Relaxed crystal structures

Sr4LaBiTe4 (I4/m), relaxed in r2SCAN+rVV10:
{"group": "I4/m", "cell": {"a": 10.557, "c": 6.643}, "sites": [["La", "2a", 0, 0, 0], ["Bi", "2b", 0, 0, 0.5], ["Sr", "8h", 0.2017, 0.4017, 0], ["Te", "8h", 0.2961, 0.0965, 0]]}

LiSr4BiTe3 (P63/mmc), relaxed in r2SCAN+rVV10:
{"group": "P6_3/mmc", "cell": {"a": 4.775, "c": 31.513}, "sites": [["Te", "2a", 0, 0, 0], ["Sr", "4f", "1/3", "2/3", 0.0605], ["Te", "4f", "2/3", "1/3", 0.121], ["Sr", "4e", 0, 0, 0.1808], ["Bi", "2c", "1/3", "2/3", 0.25], ["Li", "2d", "2/3", "1/3", 0.25]]}

LiBa2Sr2BiTe3 (P63/mmc), relaxed in r2SCAN+rVV10:
{"group": "P6_3/mmc", "cell": {"a": 4.874, "c": 32.536}, "sites": [["Te", "2a", 0, 0, 0], ["Ba", "4f", "1/3", "2/3", 0.0635], ["Te", "4f", "2/3", "1/3", 0.127], ["Sr", "4e", 0, 0, 0.1837], ["Bi", "2c", "1/3", "2/3", 0.25], ["Li", "2d", "2/3", "1/3", 0.25]]}

Sr6Bi2Mg2Te5 (R-3m), relaxed in r2SCAN+rVV10:
{"group": "R-3m", "cell": {"a": 4.745, "c": 81.503}, "sites": [["Te", "3a", 0, 0, 0], ["Sr", "6c", 0, 0, 0.6902], ["Te", "6c", 0, 0, 0.3804], ["Sr", "6c", 0, 0, 0.0706], ["Te", "6c", 0, 0, 0.7608], ["Sr", "6c", 0, 0, 0.4509], ["Bi", "6c", 0, 0, 0.1426], ["Mg", "6c", 0, 0, 0.8212]]}

LiSr4BiTe3 (Pmmn), relaxed in r2SCAN+rVV10:
{"group": "Pmmn", "origin": 2, "cell": {"a": 4.761, "b": 15.956, "c": 8.232}, "sites": [["Te", "4e", 0.25, -0.0023, 0.2514], ["Sr", "4e", 0.25, 0.1184, 0.579], ["Sr", "4e", 0.25, 0.88, 0.9107], ["Bi", "2a", 0.25, 0.25, 0.9177], ["Te", "2b", 0.25, 0.75, 0.5778], ["Li", "2b", 0.25, 0.75, 0.2477]]}

LiSr4BiTe3 (Pmmn), relaxed in r2SCAN:
{"group": "Pmmn", "origin": 2, "cell": {"a": 4.777, "b": 16.064, "c": 8.264}, "sites": [["Te", "4e", 0.25, -0.002, 0.2514], ["Sr", "4e", 0.25, 0.1183, 0.579], ["Sr", "4e", 0.25, 0.88, 0.9113], ["Bi", "2a", 0.25, 0.25, 0.9169], ["Te", "2b", 0.25, 0.75, 0.5781], ["Li", "2b", 0.25, 0.75, 0.2486]]}

LiBa4BiTe3 (Pmmn), relaxed in r2SCAN+rVV10:
{"group": "Pmmn", "origin": 2, "cell": {"a": 4.953, "b": 16.951, "c": 8.595}, "sites": [["Te", "4e", 0.25, -0.0028, 0.2491], ["Ba", "4e", 0.25, 0.1177, 0.5777], ["Ba", "4e", 0.25, 0.8791, 0.9109], ["Bi", "2a", 0.25, 0.25, 0.9101], ["Te", "2b", 0.25, 0.75, 0.5726], ["Li", "2b", 0.25, 0.75, 0.2499]]}

LiBa4BiTe3 (Pnma), relaxed in r2SCAN+rVV10:
{"group": "Pnma", "cell": {"a": 8.62, "b": 16.908, "c": 9.899}, "sites": [["Te", "8d", 0.2524, 0.0047, 0.1255], ["Ba", "8d", 0.5938, 0.1196, 0.1182], ["Ba", "8d", 0.5707, 0.1192, 0.6299], ["Bi", "4c", 0.9265, 0.25, 0.1287], ["Te", "4c", 0.9012, 0.25, 0.6202], ["Li", "4c", 0.2532, 0.25, 0.1276]]}

LiSr4BiTe3 (Pnma), relaxed in r2SCAN+rVV10:
{"group": "Pnma", "cell": {"a": 8.265, "b": 15.938, "c": 9.498}, "sites": [["Te", "8d", 0.2539, 0.0039, 0.1254], ["Sr", "8d", 0.5942, 0.1198, 0.1192], ["Sr", "8d", 0.5719, 0.1187, 0.6294], ["Bi", "4c", 0.9242, 0.25, 0.1243], ["Te", "4c", 0.907, 0.25, 0.6255], ["Li", "4c", 0.2555, 0.25, 0.126]]}

LiSr4BiTe3 (P4/nmm), relaxed in r2SCAN+rVV10:
{"group": "P4/nmm", "origin": 2, "cell": {"a": 4.748, "c": 27.62}, "sites": [["Li", "2a", 0.75, 0.25, 0], ["Bi", "2c", 0.25, 0.25, 0.0629], ["Sr", "2c", 0.25, 0.25, 0.1954], ["Te", "2c", 0.25, 0.25, 0.3179], ["Sr", "2c", 0.25, 0.25, 0.4391], ["Te", "2c", 0.25, 0.25, 0.5598], ["Sr", "2c", 0.25, 0.25, 0.6799], ["Te", "2c", 0.25, 0.25, 0.7992], ["Sr", "2c", 0.25, 0.25, 0.9158]]}

LiSr4BiTe3 (P-3m1), relaxed in r2SCAN+rVV10:
{"group": "P-3m1", "cell": {"a": 4.772, "c": 31.547}, "sites": [["Sr", "1a", 0, 0, 0], ["Bi", "2d", "1/3", "2/3", 0.0684], ["Li", "2d", "2/3", "1/3", 0.0678], ["Sr", "2c", 0, 0, 0.1376], ["Te", "2d", "2/3", "1/3", 0.1976], ["Sr", "2d", "1/3", "2/3", 0.2581], ["Te", "2c", 0, 0, 0.3186], ["Sr", "2d", "2/3", "1/3", 0.379], ["Te", "2d", "1/3", "2/3", 0.4395], ["Sr", "1b", 0, 0, 0.5]]}
